Relaxed point defects in Ca3InP3 (Pnma)

Each is one defect in a periodic cell, named by the atoms that it adds and removes. Nearby atoms may have rearranged, and its site needn't be the most stable one. Unless it was free, the lattice is the bulk crystal's, which may come from another functional.

One Ca vacancy (Ca35In12P36, charge -2), relaxed in r2SCAN:
83
Lattice="12.0611 0 0 0 12.4352 0 0 0 13.5126" pbc="T T T"
Ca 4.137 1.037 0.069
Ca 4.23 5.193 0.074
Ca 4.228 9.317 0.072
Ca 0.812 5.176 1.352
Ca 0.811 9.335 1.353
P 10.809 7.255 1.517
P 10.819 3.099 1.559
P 2.952 3.186 1.595
P 2.951 11.321 1.598
P 10.819 11.41 1.559
Ca 0.961 1.039 1.735
P 2.979 7.255 1.717
P 6.612 1.039 1.828
P 6.612 5.122 1.876
P 6.61 9.386 1.876
In 5.424 7.254 2.687
In 5.198 2.955 2.782
Ca 9.281 5.172 2.844
Ca 9.281 9.339 2.841
In 5.199 11.556 2.781
Ca 9.272 1.039 2.86
Ca 3.257 5.175 3.876
Ca 3.26 9.332 3.876
In 11.449 7.255 4.037
In 11.43 3.102 4.083
In 11.43 11.41 4.083
P 0.665 1.038 4.844
P 0.619 5.186 4.948
P 0.621 9.324 4.946
P 8.995 3.112 5.027
P 9.016 7.256 5.006
P 8.995 11.394 5.028
P 4.765 7.251 5.208
Ca 6.729 1.036 5.349
P 4.766 3.159 5.278
Ca 6.806 5.167 5.317
Ca 6.804 9.34 5.319
P 4.765 11.346 5.276
Ca 10.241 1.036 6.642
Ca 1.983 3.011 6.682
Ca 10.216 5.178 6.672
Ca 10.219 9.33 6.674
Ca 1.984 11.498 6.68
Ca 1.863 7.258 6.804
Ca 5.251 3.116 8.113
Ca 5.236 7.254 8.098
Ca 5.251 11.388 8.111
P 7.303 1.038 8.287
P 7.304 5.188 8.286
P 7.303 9.321 8.286
P 3.084 1.037 8.531
P 11.472 3.094 8.491
P 3.056 5.177 8.481
P 11.444 7.255 8.533
P 3.056 9.335 8.482
P 11.474 11.414 8.492
In 0.618 5.161 9.417
In 0.618 9.346 9.419
In 0.635 1.036 9.456
Ca 8.846 3.106 9.605
Ca 8.817 7.255 9.612
Ca 8.847 11.402 9.602
Ca 2.761 7.256 10.644
Ca 2.776 3.111 10.672
Ca 2.778 11.395 10.673
In 6.661 1.037 10.795
In 6.665 5.176 10.801
In 6.663 9.332 10.8
P 5.427 3.108 11.699
P 5.419 7.255 11.694
P 5.429 11.402 11.697
P 9.08 1.038 11.796
P 9.082 5.179 11.797
P 9.081 9.333 11.795
P 1.216 5.186 11.942
P 1.216 9.327 11.943
P 1.253 1.038 11.989
Ca 11.254 7.256 12.123
Ca 11.283 3.07 12.22
Ca 11.281 11.441 12.221
Ca 7.844 3.112 13.476
Ca 7.861 7.256 13.48
Ca 7.844 11.395 13.477

One Ca vacancy (Ca35In12P36, charge -1, atomic moments summing to 0.5 μB), relaxed in r2SCAN:
83
Lattice="12.0611 0 0 0 12.4352 0 0 0 13.5126" pbc="T T T"
Ca 4.125 1.042 0.058
Ca 4.216 5.194 0.056
Ca 4.212 9.312 0.056
Ca 0.791 5.182 1.329
Ca 0.787 9.333 1.339
P 10.793 7.258 1.514
P 10.816 3.102 1.554
P 2.941 3.192 1.594
P 2.943 11.323 1.6
P 10.814 11.417 1.553
Ca 0.952 1.044 1.727
P 2.967 7.255 1.711
P 6.607 1.035 1.849
P 6.598 5.119 1.888
P 6.601 9.377 1.882
In 5.409 7.25 2.677
In 5.193 2.964 2.758
Ca 9.282 5.171 2.832
Ca 9.284 9.343 2.833
In 5.205 11.532 2.752
Ca 9.28 1.043 2.854
Ca 3.217 5.179 3.839
Ca 3.224 9.329 3.837
In 11.447 7.256 4.03
In 11.431 3.104 4.076
In 11.431 11.414 4.074
P 0.659 1.041 4.848
P 0.606 5.188 4.949
P 0.61 9.326 4.937
P 8.993 3.116 5.028
P 9.011 7.254 5.003
P 8.997 11.394 5.027
P 4.753 7.254 5.217
Ca 6.782 1.037 5.348
P 4.742 3.155 5.276
Ca 6.842 5.169 5.322
Ca 6.846 9.336 5.322
P 4.745 11.345 5.275
Ca 10.252 1.039 6.65
Ca 1.945 3.023 6.695
Ca 10.22 5.181 6.687
Ca 10.222 9.328 6.683
Ca 1.953 11.488 6.688
Ca 1.849 7.259 6.801
Ca 5.24 7.254 8.129
Ca 5.248 3.115 8.153
Ca 5.246 11.397 8.151
P 7.299 1.039 8.281
P 7.305 5.186 8.277
P 7.3 9.329 8.277
P 3.079 1.04 8.514
P 11.47 3.094 8.502
P 3.056 5.179 8.471
P 11.443 7.258 8.544
P 3.059 9.334 8.469
P 11.472 11.413 8.499
In 0.617 5.163 9.417
In 0.622 9.347 9.417
In 0.632 1.034 9.457
Ca 8.845 3.104 9.606
Ca 8.813 7.258 9.611
Ca 8.846 11.407 9.602
Ca 2.76 7.253 10.642
Ca 2.771 3.114 10.667
Ca 2.773 11.393 10.667
In 6.663 1.037 10.797
In 6.665 5.176 10.799
In 6.664 9.338 10.801
P 5.426 3.108 11.692
P 5.422 7.257 11.686
P 5.424 11.405 11.695
P 9.08 1.038 11.796
P 9.079 5.178 11.793
P 9.08 9.334 11.791
P 1.216 5.184 11.937
P 1.222 9.325 11.942
P 1.263 1.036 11.99
Ca 11.253 7.255 12.115
Ca 11.282 3.068 12.209
Ca 11.283 11.44 12.208
Ca 7.851 3.113 13.471
Ca 7.87 7.26 13.471
Ca 7.851 11.399 13.47
